Relaxed structures from a DFT study of interstitial O near the interface of amorphous HfO2 on amorphous SiO2

They can include metastable forms and reference structures, such as a clean host or a free molecule. Learned potentials proposed many of the starting structures, and made any amorphous part.

A periodic cell (Hf40O151Si35, charge -1, net moment 1 μB), relaxed in r2SCAN:
226
Lattice="11 0 0 0 11 0 0 0 24.3671" pbc="T T T"
Si 8.142 2.369 0.081
Hf 7.745 7.327 0.224
O 0.617 8.976 0.516
O 7.286 1.105 0.63
O 1.121 3.451 0.622
O 9.336 2.863 1.1
Hf 4.149 7.695 1.121
Hf 10.511 4.772 1.169
O 4.799 9.838 1.219
O 6.043 7.381 1.427
O 2.056 0.161 1.49
O 8.617 5.818 1.475
O 8.7 8.697 1.474
Hf 7.237 10.248 1.547
Hf 0.03 10.605 1.544
O 4.217 1.238 1.684
Hf 2.337 2.244 2.004
O 9.114 0.137 2.127
O 0.542 5.922 2.421
O 4.038 3.493 2.626
O 3.238 6.519 2.557
O 2.914 8.865 2.562
O 0.265 1.448 2.804
O 7.367 3.012 2.901
O 5.939 0.163 3.013
Hf 5.573 2.173 3.009
O 0.082 9.107 3.016
Hf 3.785 10.575 2.983
Hf 9.268 1.934 3.111
Hf 7.803 5.014 3.177
O 9.717 4.187 3.252
Hf 9.202 8.346 3.416
O 7.41 9.296 3.437
O 1.514 3.525 3.548
Hf 1.568 7.675 3.471
O 5.882 5.378 3.747
O 2.744 1.168 3.836
Hf 3.875 5.131 3.804
O 8.155 6.72 4.288
O 8.164 0.716 4.421
Hf 0.27 4.996 4.38
O 10.706 7.07 4.473
O 2.072 5.948 4.804
O 4.438 10.021 4.838
O 5.448 1.748 4.925
Hf 1.225 1.914 4.947
Hf 6.481 10.284 4.887
O 10.08 2.401 5.115
O 2.108 8.654 5.202
O 9.322 9.104 5.34
O 0.269 0.154 5.424
O 3.79 3.876 5.451
O 7.617 4.435 5.453
O 6.096 8.271 5.523
O 4.418 6.361 5.61
Hf 6.506 6.312 5.651
O 1.256 3.837 5.927
Hf 9.237 0.273 6.034
O 10.162 5.28 6.133
Hf 4.061 8.422 6.17
Hf 9.782 7.32 6.287
Hf 4.388 2.234 6.544
Hf 9.036 3.581 6.531
O 2.403 1.605 6.642
Hf 2.792 5.195 6.74
Hf 1.018 9.802 6.683
O 7.315 10.629 6.704
O 7.996 6.769 7.071
O 8.472 1.763 7.169
O 0.42 7.934 7.263
O 2.845 9.683 7.427
O 4.926 0.487 7.519
O 3.238 7.012 7.618
O 9.882 10.119 7.625
O 5.967 2.842 7.728
O 0.083 3.084 7.872
O 5.105 8.738 7.925
O 3.439 3.656 8.026
O 1.274 5.54 8.091
O 5.797 5.72 8.133
O 0.957 0.182 8.25
Hf 6.831 0.925 8.226
O 8.819 4.191 8.468
Hf 1.678 1.979 8.632
Hf 7.771 5.961 8.943
Hf 1.696 7.451 8.897
Hf 4.063 10.311 8.996
Hf 10.825 4.626 9.191
Hf 5.114 3.98 9.312
O 9.76 6.452 9.299
Hf 4.92 7.342 9.336
O 3.343 1.221 9.519
Hf 10.29 10.656 9.472
O 8.492 1.051 9.647
O 6.147 10.423 9.601
O 0.473 8.93 9.732
O 6.971 7.542 9.825
O 3.222 8.495 9.757
O 3.817 5.764 9.975
O 5.976 2.139 10.145
O 1.415 3.599 10.236
O 6.911 4.565 10.224
O 0.295 1.184 10.362
Hf 7.994 2.821 10.569
O 1.067 6.307 10.565
O 9.097 9.268 10.578
O 9.853 3.65 10.855
Hf 10.379 7.659 10.939
Hf 7.116 9.329 10.971
O 4.007 3.594 11.062
O 5.188 8.301 11.305
O 3.948 10.558 11.296
Hf 4.28 1.628 11.423
Hf 2.596 5.034 11.42
Hf 0.322 2.58 11.76
O 9.035 6.607 12.034
Si 4.222 9.253 12.208
O 7.351 10.815 12.218
O 2.399 1.825 12.286
O 7.937 2.336 12.444
O 0.269 8.159 12.602
O 1.016 4.256 12.894
O 5.487 1.542 12.972
O 3.489 5.868 12.967
O 7.284 8.191 13.025
O 2.968 8.604 13.005
Si 7.048 1.129 13.092
Si 8.416 7.065 13.427
O 5.21 9.71 13.446
O 0.263 1.692 13.552
Si 1.823 1.331 13.745
O 2.02 10.773 13.946
Si 0.041 7.698 14.119
O 9.645 4.124 14.227
Si 6.166 8.643 14.176
Si 0.228 4.59 14.311
O 7.73 5.872 14.265
Si 4.335 5.998 14.319
O 0.414 6.174 14.426
O 5.361 7.27 14.407
O 9.452 7.843 14.419
Si 2.362 9.278 14.365
O 5.104 4.578 14.538
O 7.503 0.862 14.627
O 2.699 2.119 14.835
O 1.038 8.604 14.997
Si 8.437 4.718 15.162
O 7.034 9.343 15.354
O 3.456 9.271 15.552
O 0.781 3.977 15.69
O 3.421 6.206 15.657
O 7.235 3.774 15.751
Si 7.678 10.8 15.815
Si 5.603 3.865 15.912
O 4.906 2.413 16.178
Si 3.348 1.965 16.308
O 9.23 10.814 16.34
O 9.255 5.365 16.402
O 0.288 1.552 16.621
O 3.024 0.484 16.85
Si 0.898 3.032 16.987
Si 3.324 9.914 17.03
O 6.816 0.247 17.102
O 5.049 4.785 17.149
Si 4.131 6.137 17.116
O 2.492 2.938 17.288
Si 10.101 0.729 17.375
O 5.172 7.355 17.36
O 4.697 9.879 17.798
Si 8.889 5.752 17.927
O 7.499 6.505 17.885
O 2.306 9.001 17.895
O 9.173 1.901 18.038
O 2.998 6.371 18.24
Si 6.14 10.328 18.232
O 0.139 3.561 18.328
Si 6.365 7.454 18.452
O 6.963 8.954 18.484
O 10.028 6.664 18.584
O 10.791 10.856 18.574
O 8.658 4.388 18.745
Si 9.671 3.16 18.932
Si 2.552 7.78 18.951
O 5.99 0.135 19.607
O 1.211 7.453 19.723
O 8.605 10.965 19.779
O 5.885 6.969 19.92
Si 10.637 7.324 19.926
O 3.655 8.285 20.027
Si 10.097 10.409 19.988
O 10.053 8.815 20.142
O 9.643 2.868 20.528
Si 7.263 0.336 20.567
Si 4.719 7.47 20.943
O 7.231 1.88 20.961
O 10.324 6.403 21.214
O 10.755 0.092 21.304
Si 8.382 2.839 21.555
O 3.921 6.234 21.588
O 7.637 4.24 21.808
O 7.263 10.31 21.789
O 5.379 8.434 22.051
O 0.925 2.119 22.552
O 0.911 7.808 22.639
Si 0.401 0.575 22.711
Si 6.101 9.718 22.719
O 5.068 4.237 22.792
O 2.472 4.322 22.799
Si 10.531 6.88 22.771
Si 3.811 5.273 22.897
O 1.716 10.528 22.935
O 8.842 2.211 22.976
O 5.017 10.882 22.968
Si 6.631 4.566 23.053
O 9.245 7.662 23.284
O 6.796 6.109 23.367
Si 1.842 3.037 23.534
Si 1.529 8.953 23.59
O 10.736 5.609 23.781
O 3.098 8.876 24.008
O 10.598 0.391 24.078
O 6.898 9.256 24.064
O 2.943 2.029 24.168
O 3.803 6.175 24.218
Hf 3.612 0.01 24.31
O 7.093 3.618 24.305

A periodic cell (Hf40O151Si35, net moment 2 μB), relaxed in r2SCAN:
226
Lattice="11 0 0 0 11 0 0 0 24.3671" pbc="T T T"
O 5.256 10.106 0.018
O 6.944 3.638 0.071
Si 7.948 2.353 0.179
Hf 7.995 7.312 0.166
O 0.683 8.779 0.537
O 1.096 3.356 0.652
O 7.011 1.214 0.938
Hf 4.274 7.68 0.919
O 1.68 0.348 1.093
O 9.251 2.796 1.083
Hf 10.515 4.654 1.149
O 6.207 7.971 1.294
O 8.975 8.639 1.442
Hf 10.888 10.471 1.372
O 8.66 5.767 1.488
Hf 7.264 10.024 1.502
O 4.003 0.838 1.801
O 9.024 0.105 2.008
Hf 2.268 2.104 2.019
O 3.178 9.036 2.118
O 0.602 5.877 2.316
O 4.167 3.341 2.55
O 3.448 6.593 2.467
Hf 5.65 1.915 2.671
O 0.178 1.379 2.882
O 5.805 10.747 2.926
O 7.359 2.99 2.984
O 0.227 9.162 2.996
Hf 9.224 1.855 3.084
O 9.814 4.095 3.243
Hf 7.893 4.946 3.232
Hf 1.736 7.703 3.229
Hf 9.377 8.305 3.418
O 7.557 9.146 3.357
Hf 3.719 10.416 3.44
O 1.554 3.441 3.535
Hf 4.023 5.06 3.678
O 5.987 5.49 3.673
O 2.538 0.956 3.856
Hf 0.371 5.038 4.282
O 8.371 6.66 4.322
O 8.157 0.599 4.374
O 10.945 7.135 4.429
O 5.372 1.665 4.625
O 2.214 5.937 4.631
O 2.69 8.728 4.645
Hf 1.111 1.866 4.95
Hf 6.65 10.12 4.856
O 10.019 2.269 5.156
O 4.652 10.173 5.201
O 9.301 9.093 5.348
O 3.877 3.876 5.358
O 7.668 4.418 5.45
O 6.16 8.188 5.477
O 4.5 6.298 5.602
O 0.297 0.09 5.658
Hf 6.577 6.237 5.697
O 1.292 3.834 5.825
O 10.227 5.275 6.008
Hf 9.208 0.298 6.071
Hf 9.876 7.306 6.217
Hf 4.146 8.387 6.162
Hf 4.479 2.176 6.328
Hf 9.114 3.59 6.549
O 2.448 1.612 6.578
Hf 2.845 5.213 6.607
O 7.304 10.644 6.707
O 8.091 6.782 7.056
O 8.422 1.812 7.165
O 0.501 8.034 7.152
Hf 0.846 10.069 7.246
O 2.788 9.703 7.425
O 4.907 0.553 7.549
O 3.252 7.022 7.532
O 5.946 2.875 7.586
O 0.103 3.127 7.825
O 9.822 10.296 7.774
O 3.449 3.688 7.943
O 5.121 8.768 7.929
O 1.296 5.54 7.986
O 5.866 5.76 8.063
Hf 6.796 0.972 8.232
Hf 1.887 2.237 8.48
O 8.864 4.245 8.455
O 0.866 0.508 8.673
Hf 1.714 7.435 8.816
Hf 7.822 6.026 8.938
Hf 4.067 10.327 8.98
Hf 5.146 3.997 9.233
Hf 10.864 4.651 9.191
O 9.825 6.494 9.247
Hf 4.935 7.358 9.337
O 3.348 1.268 9.5
O 0.458 8.953 9.601
O 6.144 10.455 9.612
O 8.464 1.12 9.655
O 3.222 8.477 9.715
Hf 10.11 10.798 9.742
O 6.976 7.588 9.809
O 3.84 5.769 9.931
O 5.991 2.199 10.053
O 1.402 3.519 10.216
O 6.917 4.613 10.177
O 1.096 6.252 10.472
Hf 8.004 2.899 10.591
O 9.086 9.261 10.665
O 9.876 3.696 10.847
Hf 10.424 7.668 10.895
O 4.013 3.628 11.005
Hf 7.083 9.348 11.013
O 10.854 0.892 11.158
O 5.165 8.321 11.295
O 3.928 10.579 11.259
Hf 4.224 1.662 11.392
Hf 2.626 5.058 11.444
Hf 0.302 2.619 11.871
O 8.99 6.641 11.908
Si 4.208 9.292 12.199
O 7.375 10.884 12.19
O 2.391 1.896 12.321
O 7.879 2.431 12.454
O 0.387 7.891 12.564
O 5.454 1.564 12.907
O 1.053 4.362 12.949
O 3.518 5.91 12.982
O 7.285 8.219 13.006
O 2.943 8.692 12.999
Si 7.018 1.184 13.069
Si 8.417 7.061 13.338
O 5.232 9.741 13.408
Si 1.869 1.447 13.83
O 0.344 1.939 13.762
O 1.998 10.873 13.976
Si 0.089 7.62 14.119
O 7.731 5.873 14.182
Si 6.18 8.681 14.17
O 9.669 4.178 14.256
O 9.486 7.809 14.307
Si 0.269 4.577 14.412
Si 4.341 6.045 14.362
O 5.374 7.316 14.42
Si 2.326 9.364 14.357
O 7.423 0.929 14.612
O 5.093 4.619 14.591
O 0.467 6.158 14.642
O 2.819 2.194 14.878
O 0.99 8.675 14.929
Si 8.435 4.773 15.155
O 7.044 9.402 15.333
O 3.418 9.319 15.54
O 3.461 6.286 15.718
O 7.245 3.83 15.762
O 0.729 3.905 15.806
Si 7.659 10.872 15.793
Si 5.622 3.923 15.966
O 4.961 2.466 16.27
O 9.215 10.932 16.268
Si 3.405 2.024 16.376
O 9.186 5.463 16.408
O 0.31 1.475 16.848
O 3.085 0.534 16.879
Si 3.361 9.963 17.022
O 6.854 0.301 17.12
Si 0.904 2.983 17.12
O 5.064 4.84 17.203
Si 4.176 6.211 17.182
O 2.51 2.951 17.363
O 5.268 7.376 17.44
Si 10.015 0.699 17.465
O 4.774 9.862 17.705
O 2.353 9.098 17.939
Si 8.937 5.771 17.97
O 7.575 6.556 18.119
O 9.154 1.86 18.235
Si 6.159 10.383 18.237
O 3.052 6.489 18.314
O 0.166 3.512 18.473
O 10.15 6.658 18.536
Si 6.418 7.528 18.57
O 7.004 9.037 18.556
O 10.4 10.629 18.62
O 8.726 4.399 18.783
Si 2.59 7.9 19.017
Si 9.688 3.15 19.073
O 5.901 0.225 19.57
O 1.222 7.632 19.765
Si 10.672 7.297 19.92
O 5.906 7.106 20.053
O 3.671 8.403 20.13
Si 9.88 10.284 20.123
O 9.917 8.681 20.304
O 8.37 10.788 20.353
Si 6.977 0.503 20.724
O 9.625 2.915 20.688
O 7.153 2.092 20.813
O 10.468 6.214 21.113
Si 4.713 7.569 21.052
O 10.798 0.081 21.193
Si 8.299 2.875 21.631
O 3.89 6.312 21.645
O 7.705 4.326 22.011
O 6.425 10.923 22.112
O 5.379 8.489 22.23
O 3.941 0.885 22.577
Si 0.356 0.415 22.667
O 0.992 1.932 22.708
O 5.082 4.258 22.705
Si 10.653 6.605 22.681
O 1.028 7.52 22.672
O 2.449 4.274 22.791
Si 3.789 5.231 22.86
O 1.595 10.301 22.887
O 8.515 2.069 23.04
Si 6.124 9.676 23.05
Si 6.588 4.61 23.165
O 9.384 7.434 23.174
Si 1.884 2.977 23.582
O 6.706 6.136 23.598
Si 1.535 8.758 23.563
O 10.741 5.335 23.695
O 7.49 9.269 23.823
O 10.37 0.12 23.886
O 3.129 8.77 23.9
Hf 3.4 0.014 24.25
O 3.851 6.058 24.239
O 3.088 2.178 24.329

A periodic cell (Hf40O151Si35, charge +1, net moment 1 μB), relaxed in r2SCAN:
226
Lattice="11 0 0 0 11 0 0 0 24.3671" pbc="T T T"
O 7.018 3.697 0.046
Hf 8.027 7.382 0.14
Hf 3.347 10.747 0.121
Si 7.95 2.367 0.19
O 2.087 3.24 0.378
O 0.825 8.698 0.591
O 6.969 1.266 0.937
O 0.722 2.989 0.872
Hf 4.317 7.52 0.86
O 1.623 0.336 1.107
O 9.22 2.816 1.138
Hf 10.414 4.691 1.162
O 6.218 7.978 1.214
Hf 10.815 10.396 1.343
O 9.024 8.717 1.416
O 8.653 5.831 1.527
Hf 7.221 10.086 1.467
O 3.901 0.943 1.785
O 8.992 0.148 1.948
O 3.405 9.202 1.877
Hf 2.099 2.035 2.196
O 0.609 5.809 2.313
O 3.394 6.627 2.426
O 4.139 3.388 2.61
Hf 5.596 1.961 2.691
O 5.761 10.794 2.902
O 0.134 1.291 2.977
O 7.317 3.007 3.013
O 0.192 9.143 2.99
Hf 9.199 1.858 3.114
Hf 1.618 7.637 3.18
O 9.77 4.098 3.276
Hf 7.849 4.956 3.281
O 7.503 9.158 3.303
Hf 9.309 8.307 3.419
Hf 3.703 10.4 3.449
O 1.486 3.382 3.644
Hf 3.994 5.095 3.702
O 5.954 5.537 3.682
O 2.486 0.901 3.948
Hf 0.334 4.993 4.326
O 8.145 0.584 4.366
O 8.343 6.682 4.354
O 10.908 7.111 4.389
O 2.746 8.705 4.456
O 5.335 1.675 4.639
O 2.167 5.932 4.619
Hf 6.619 10.125 4.843
Hf 1.067 1.827 5.079
O 9.987 2.269 5.197
O 4.629 10.179 5.207
O 9.254 9.1 5.325
O 3.843 3.89 5.366
O 7.633 4.439 5.459
O 6.125 8.191 5.466
O 4.455 6.31 5.603
Hf 6.529 6.248 5.748
O 0.255 0.061 5.759
O 1.251 3.832 5.904
O 10.184 5.279 6.025
Hf 9.166 0.284 6.098
Hf 4.103 8.394 6.146
Hf 9.831 7.303 6.204
Hf 4.448 2.192 6.344
O 2.424 1.618 6.636
Hf 9.068 3.588 6.581
Hf 2.809 5.207 6.629
O 7.252 10.649 6.693
O 8.066 6.808 7.073
O 0.458 8.008 7.14
O 8.373 1.81 7.172
O 2.735 9.708 7.4
Hf 0.772 10.04 7.37
O 4.871 0.56 7.55
O 3.196 7.034 7.511
O 5.917 2.887 7.588
O 0.054 3.133 7.827
O 9.732 10.293 7.817
O 5.079 8.764 7.907
O 3.423 3.695 7.957
O 1.271 5.523 8.015
O 5.85 5.778 8.035
Hf 6.75 0.98 8.242
Hf 1.854 2.246 8.531
O 8.82 4.244 8.483
O 0.789 0.543 8.735
Hf 1.685 7.416 8.822
Hf 7.801 6.05 8.954
Hf 4.035 10.324 8.972
Hf 5.112 4.008 9.244
Hf 10.826 4.656 9.219
O 9.802 6.497 9.265
Hf 4.908 7.365 9.336
O 3.315 1.258 9.504
O 0.438 8.961 9.556
O 6.104 10.453 9.607
O 8.421 1.159 9.661
O 3.194 8.477 9.701
O 6.947 7.607 9.803
Hf 10.022 10.847 9.785
O 3.817 5.773 9.922
O 5.957 2.214 10.05
O 1.362 3.514 10.229
O 6.869 4.65 10.185
O 1.073 6.259 10.493
Hf 7.967 2.942 10.592
O 9.056 9.264 10.673
O 9.849 3.705 10.865
Hf 10.414 7.693 10.906
O 3.975 3.625 11.005
Hf 7.047 9.352 11.028
O 10.783 0.887 11.224
O 5.134 8.313 11.291
O 3.9 10.572 11.257
Hf 4.191 1.656 11.402
Hf 2.602 5.062 11.464
Hf 0.267 2.617 11.907
O 9.004 6.645 11.918
O 7.372 10.921 12.145
Si 4.191 9.292 12.204
O 2.358 1.878 12.322
O 7.839 2.474 12.451
O 0.378 7.944 12.57
O 5.431 1.561 12.902
O 1.06 4.359 12.947
Si 7.003 1.203 13.048
O 3.503 5.915 12.986
O 7.294 8.223 12.994
O 2.95 8.691 13.034
Si 8.428 7.07 13.348
O 5.251 9.749 13.379
Si 1.86 1.438 13.845
O 0.337 1.94 13.792
O 1.993 10.866 14.003
Si 0.094 7.641 14.126
O 9.677 4.181 14.231
O 7.742 5.884 14.194
Si 6.183 8.683 14.157
O 9.491 7.823 14.318
Si 0.273 4.585 14.409
Si 4.341 6.052 14.359
O 5.374 7.322 14.39
Si 2.341 9.364 14.395
O 7.441 0.93 14.573
O 5.094 4.627 14.581
O 0.47 6.166 14.62
O 2.828 2.186 14.874
O 1.008 8.665 14.96
Si 8.442 4.76 15.143
O 7.049 9.403 15.314
O 3.445 9.33 15.572
O 7.25 3.812 15.73
O 3.487 6.307 15.729
O 0.734 3.905 15.795
Si 7.657 10.879 15.759
Si 5.633 3.931 15.953
O 4.97 2.48 16.261
O 9.203 10.934 16.26
Si 3.421 2.03 16.371
O 9.195 5.407 16.416
O 0.318 1.461 16.843
O 3.123 0.543 16.896
O 6.804 0.331 17.047
Si 0.914 2.974 17.102
Si 3.381 9.972 17.058
O 5.106 4.857 17.195
Si 4.24 6.243 17.176
O 2.518 2.953 17.352
O 5.365 7.391 17.383
Si 10.02 0.681 17.455
O 4.769 9.86 17.8
Si 8.98 5.726 17.979
O 2.353 9.117 17.965
O 9.169 1.834 18.248
O 7.67 6.59 18.155
Si 6.187 10.419 18.209
O 3.144 6.538 18.33
O 0.183 3.502 18.455
O 10.246 6.56 18.512
Si 6.498 7.576 18.526
O 7.075 9.091 18.491
O 10.387 10.587 18.595
O 8.746 4.368 18.819
Si 2.618 7.919 19.037
Si 9.724 3.121 19.078
O 6.013 0.299 19.53
O 1.255 7.605 19.784
Si 10.709 7.231 19.898
O 5.957 7.196 20.008
Si 9.911 10.203 20.099
O 3.674 8.441 20.168
O 9.896 8.595 20.241
O 8.441 10.768 20.451
Si 7.055 0.543 20.718
O 9.753 2.847 20.691
O 7.268 2.128 20.835
Si 4.768 7.608 21.024
O 10.492 6.156 21.102
O 10.934 10.9 21.15
O 3.998 6.304 21.59
Si 8.448 2.854 21.661
O 7.974 4.348 22.044
O 6.374 0.007 22.074
O 5.435 8.523 22.21
O 2.817 3.978 22.456
O 5.339 4.256 22.503
Si 0.448 0.282 22.62
O 1.069 1.809 22.608
Si 3.986 5.126 22.707
Si 10.686 6.519 22.669
O 1.067 7.422 22.664
O 1.711 10.197 22.93
Si 6.159 9.735 23.005
O 8.576 2.038 23.081
Si 2.388 2.581 23.149
Si 6.776 4.649 23.1
O 9.467 7.399 23.202
O 3.488 1.445 23.42
O 6.809 6.178 23.53
Si 1.601 8.625 23.56
O 10.797 5.26 23.698
O 3.209 8.579 23.832
O 7.529 9.331 23.783
O 10.435 10.987 23.816
O 3.957 5.861 24.15
O 5.31 10.207 24.33

A periodic cell (Hf40O151Si35), relaxed in r2SCAN:
226
Lattice="11 0 0 0 11 0 0 0 24.3671" pbc="T T T"
O 7.026 3.72 0.03
Hf 3.365 10.742 0.115
Si 7.94 2.378 0.188
Hf 8.051 7.381 0.15
O 2.075 3.217 0.348
O 0.83 8.688 0.589
O 0.686 2.956 0.778
O 6.941 1.288 0.92
Hf 4.335 7.53 0.85
O 1.625 0.29 1.058
O 9.213 2.819 1.129
Hf 10.438 4.686 1.174
O 6.242 7.976 1.206
Hf 10.793 10.4 1.347
O 9.036 8.725 1.415
O 8.671 5.841 1.533
Hf 7.211 10.086 1.467
O 3.892 0.959 1.769
O 3.449 9.225 1.848
O 8.953 0.158 1.913
Hf 2.038 1.991 2.148
O 0.641 5.81 2.283
O 3.423 6.644 2.405
O 4.215 3.433 2.595
Hf 5.599 1.971 2.682
O 0.103 1.216 2.869
O 5.756 10.79 2.886
O 7.326 3.015 3.008
O 0.192 9.136 2.981
Hf 9.208 1.861 3.097
Hf 1.61 7.611 3.157
O 9.786 4.105 3.265
Hf 7.876 4.954 3.298
O 7.511 9.165 3.305
Hf 9.318 8.306 3.423
Hf 3.691 10.41 3.445
O 1.431 3.351 3.503
Hf 4.033 5.114 3.695
O 5.991 5.572 3.679
O 2.478 0.923 3.932
O 8.157 0.589 4.348
Hf 0.388 4.954 4.349
O 8.354 6.693 4.374
O 10.913 7.087 4.373
O 2.742 8.707 4.423
O 5.356 1.65 4.637
O 2.191 5.944 4.566
Hf 6.61 10.139 4.835
Hf 1.125 1.939 5.09
O 10.011 2.288 5.17
O 4.62 10.172 5.193
O 3.894 3.885 5.343
O 9.299 9.112 5.314
O 7.65 4.438 5.465
O 6.127 8.199 5.453
O 4.469 6.301 5.595
Hf 6.535 6.26 5.74
O 0.286 0.129 5.75
O 1.279 3.87 5.875
O 10.182 5.282 6.038
Hf 9.195 0.297 6.066
Hf 4.089 8.372 6.122
Hf 9.83 7.285 6.193
Hf 4.469 2.2 6.339
O 2.447 1.635 6.643
Hf 9.094 3.588 6.589
Hf 2.756 5.144 6.597
O 7.272 10.641 6.677
O 8.375 1.806 7.142
O 8.063 6.821 7.081
O 0.45 8.001 7.137
Hf 0.79 10.038 7.31
O 3.129 7.023 7.447
O 2.752 9.713 7.355
O 4.886 0.551 7.534
O 5.931 2.881 7.591
O 9.757 10.31 7.791
O 5.067 8.736 7.888
O 10.984 3.031 8.007
O 3.428 3.687 7.955
O 5.842 5.777 8.049
O 1.26 5.484 8.062
Hf 6.768 0.966 8.224
Hf 1.825 2.246 8.523
O 8.786 4.236 8.487
O 0.862 0.473 8.728
Hf 1.673 7.39 8.809
Hf 4.02 10.327 8.94
Hf 7.797 6.041 8.953
Hf 5.111 4.006 9.234
Hf 10.813 4.617 9.241
O 9.789 6.478 9.29
Hf 4.906 7.365 9.335
O 3.323 1.261 9.497
O 8.426 1.136 9.648
O 0.425 8.939 9.562
O 6.099 10.436 9.588
O 3.187 8.475 9.671
O 6.94 7.598 9.815
Hf 10.059 10.824 9.755
O 3.801 5.779 9.913
O 5.96 2.203 10.045
O 6.863 4.642 10.194
O 1.38 3.524 10.274
O 1.079 6.276 10.528
Hf 7.965 2.928 10.572
O 9.058 9.265 10.661
O 9.835 3.703 10.902
Hf 10.418 7.684 10.908
O 3.988 3.631 11.003
Hf 7.05 9.352 11.003
O 10.8 0.897 11.187
O 5.128 8.315 11.294
O 3.891 10.57 11.252
Hf 4.191 1.657 11.379
Hf 2.595 5.06 11.448
Hf 0.266 2.617 11.907
O 9.01 6.646 11.946
O 7.348 10.906 12.15
Si 4.184 9.295 12.199
O 2.365 1.875 12.326
O 7.83 2.46 12.437
O 0.356 7.983 12.586
O 5.417 1.558 12.901
Si 6.987 1.199 13.037
O 1.054 4.354 12.962
O 3.495 5.91 12.988
O 7.285 8.226 12.997
O 2.943 8.688 13.033
Si 8.423 7.082 13.363
O 5.228 9.751 13.392
Si 1.862 1.435 13.839
O 0.336 1.924 13.792
O 1.999 10.865 14.016
Si 0.078 7.656 14.134
O 9.668 4.176 14.241
O 7.739 5.895 14.214
Si 6.171 8.685 14.151
O 9.476 7.84 14.343
Si 0.264 4.591 14.408
Si 4.335 6.051 14.354
O 5.367 7.321 14.392
Si 2.338 9.359 14.395
O 7.431 0.934 14.567
O 5.091 4.628 14.585
O 0.446 6.174 14.619
O 2.82 2.189 14.879
O 1.008 8.664 14.975
Si 8.437 4.761 15.149
O 7.035 9.405 15.313
O 3.442 9.323 15.577
O 7.245 3.813 15.739
O 3.483 6.304 15.729
Si 7.646 10.882 15.749
O 0.729 3.916 15.798
Si 5.628 3.932 15.955
O 4.963 2.483 16.267
O 9.192 10.937 16.255
Si 3.414 2.031 16.371
O 9.195 5.4 16.425
O 0.309 1.464 16.836
O 3.123 0.544 16.899
O 6.796 0.335 17.041
Si 0.907 2.977 17.098
Si 3.378 9.972 17.056
O 5.101 4.858 17.2
Si 4.24 6.246 17.172
Si 10.012 0.683 17.446
O 2.51 2.951 17.355
O 5.372 7.39 17.373
O 4.766 9.858 17.8
Si 8.983 5.723 17.985
O 2.349 9.124 17.969
O 9.162 1.836 18.241
O 7.678 6.597 18.159
Si 6.184 10.421 18.203
O 3.148 6.547 18.329
O 0.177 3.501 18.453
O 10.254 6.552 18.515
Si 6.499 7.579 18.521
O 7.075 9.095 18.483
O 10.386 10.59 18.585
O 8.742 4.367 18.827
Si 2.619 7.926 19.039
Si 9.72 3.118 19.078
O 6.012 0.303 19.524
O 1.256 7.606 19.783
Si 10.71 7.229 19.901
O 5.954 7.197 19.998
Si 9.912 10.203 20.091
O 3.677 8.448 20.165
O 9.893 8.594 20.223
O 8.442 10.769 20.434
Si 7.058 0.544 20.711
O 9.754 2.837 20.688
O 7.271 2.129 20.824
Si 4.769 7.61 21.021
O 10.493 6.158 21.104
O 10.936 10.893 21.139
O 3.995 6.305 21.575
Si 8.448 2.853 21.659
O 7.983 4.353 22.024
O 6.382 0.001 22.064
O 5.446 8.523 22.198
O 2.836 3.972 22.439
O 5.356 4.273 22.477
Si 0.46 0.272 22.612
O 1.094 1.794 22.571
Si 3.995 5.128 22.696
Si 10.689 6.526 22.674
O 1.077 7.417 22.659
O 1.716 10.182 22.909
Si 6.179 9.728 22.999
O 8.565 2.039 23.076
Si 2.405 2.57 23.128
Si 6.789 4.667 23.086
O 9.477 7.422 23.19
O 3.509 1.439 23.396
O 6.831 6.197 23.505
Si 1.606 8.621 23.562
O 10.786 5.268 23.697
O 3.217 8.575 23.818
O 7.548 9.328 23.771
O 10.44 10.988 23.803
O 3.972 5.865 24.134
O 5.329 10.197 24.32
